Relaxed structures: Fm-3m KBr(100) on F-43m CdTe(100)

2 cells of KBr(100) on 2 of CdTe(100), with [010] along [001]; the film is strained by −0.3% and −0.3% in the plane and +0.3% along its normal. The learned potential PET-MAD placed the film on the substrate, for up to three pairs of terminations. DFT then relaxed up to 6 Å on each side of the interface, with the rest of the substrate held and the rest of the film rigid, and the same atoms of each slab alone.

The interface (12 Br, 14 Cd, 12 K and 14 Te atoms), relaxed in r2SCAN+rVV10:
52
Lattice="4.6152 4.6152 0 -4.6152 4.6152 0 0 0 53.76" pbc="T T F"
Cd 2.305 2.304 7.144
Te -0.323 2.311 7.18
Te 0.319 6.923 7.176
Cd 0 0.001 8.856
Cd 0 4.618 8.86
Te -2.309 4.63 10.507
Te 2.308 4.602 10.506
Cd -2.308 2.308 12.132
Cd 2.308 2.308 12.132
Te 0 2.308 13.763
Te 0 6.923 13.763
Cd 0 0 15.395
Cd 0 4.615 15.395
Te -2.308 4.615 17.027
Te 2.308 4.615 17.027
Cd -2.308 2.308 18.658
Cd 2.308 2.308 18.658
Te 0 2.308 20.29
Te 0 6.923 20.29
Cd 0 0 21.922
Cd 0 4.615 21.922
Te -2.297 4.605 23.548
Te 2.293 4.607 23.528
Cd 2.261 2.318 25.173
Cd 2.264 6.891 25.177
Te -0.023 2 26.829
Te -0.026 7.227 26.824
Cd -0.234 4.614 27.333
Br -1.476 4.616 30.055
K 0.697 2.17 30.233
K 0.683 7.072 30.233
Br 2.841 4.625 30.309
Br 0.685 2.26 33.495
K -1.58 4.604 33.468
K 2.951 4.612 33.512
Br 0.681 6.959 33.496
K 0.688 2.29 36.769
Br -1.62 4.597 36.769
Br 2.995 4.597 36.769
K 0.688 6.905 36.769
Br 0.688 2.29 40.052
K -1.62 4.597 40.052
K 2.995 4.597 40.052
Br 0.688 6.905 40.052
K 0.699 2.298 43.339
Br -1.624 4.596 43.329
Br 2.991 4.596 43.329
K 0.699 6.913 43.339
Br 0.688 2.288 46.616
K -1.619 4.597 46.601
K 2.996 4.597 46.601
Br 0.688 6.903 46.616

The strained slab of Fm-3m KBr(100) alone (12 Br and 12 K atoms), relaxed in r2SCAN+rVV10:
24
Lattice="4.6152 4.6152 0 -4.6152 4.6152 0 0 0 30.24" pbc="T T F"
K 0.689 2.294 6.945
Br -1.623 4.604 6.921
Br 2.995 4.605 6.914
K 0.688 6.912 6.946
Br 0.689 2.294 10.209
K -1.615 4.599 10.194
K 2.995 4.601 10.197
Br 0.688 6.909 10.208
K 0.688 2.29 13.479
Br -1.62 4.597 13.479
Br 2.995 4.597 13.479
K 0.688 6.905 13.479
Br 0.688 2.29 16.762
K -1.62 4.597 16.762
K 2.995 4.597 16.762
Br 0.688 6.905 16.762
K 0.699 2.298 20.049
Br -1.624 4.596 20.039
Br 2.991 4.596 20.039
K 0.699 6.913 20.049
Br 0.688 2.288 23.326
K -1.619 4.597 23.311
K 2.996 4.597 23.311
Br 0.688 6.903 23.326

The interface (12 Br, 14 Cd, 12 K and 14 Te atoms), relaxed in r2SCAN+rVV10:
52
Lattice="4.6152 4.6152 0 -4.6152 4.6152 0 0 0 56" pbc="T T F"
Te -0.024 2.299 6.595
Cd 0.002 0.595 8.665
Cd 0.013 4.02 8.655
Te -2.304 4.622 10.179
Te 2.309 4.622 10.191
Cd -2.283 6.926 11.835
Cd 2.286 6.935 11.836
Te 0 2.308 13.457
Te 0 6.923 13.457
Cd 0 0 15.088
Cd 0 4.615 15.088
Te -2.308 4.615 16.72
Te 2.308 4.615 16.72
Cd -2.308 2.308 18.352
Cd 2.308 2.308 18.352
Te 0 2.308 19.984
Te 0 6.923 19.984
Cd 0 0 21.615
Cd 0 4.615 21.615
Te -2.308 4.615 23.247
Te 2.308 4.615 23.247
Cd 2.313 2.326 24.87
Cd 2.314 6.905 24.871
Te 0.006 2.305 26.511
Te 0.005 6.924 26.51
Cd -0.57 4.616 28.047
Cd -4.028 4.615 28.051
Te -2.297 4.605 30.094
K -2.282 2.316 33.033
Br 0.078 4.598 33.022
Br 4.587 4.598 33.031
K -2.281 6.88 33.033
Br -2.271 2.305 36.291
K -4.591 4.6 36.289
K 0.051 4.598 36.286
Br -2.27 6.893 36.291
K -2.264 2.283 39.562
Br -4.572 4.59 39.562
Br 0.043 4.59 39.562
K -2.264 6.898 39.562
Br -2.264 2.283 42.845
K -4.572 4.59 42.845
K 0.043 4.59 42.845
Br -2.264 6.898 42.845
K -2.253 2.291 46.132
Br -4.576 4.589 46.122
Br 0.039 4.589 46.122
K -2.253 6.906 46.132
Br -2.264 2.281 49.409
K -4.571 4.59 49.394
K 0.044 4.59 49.394
Br -2.264 6.896 49.409
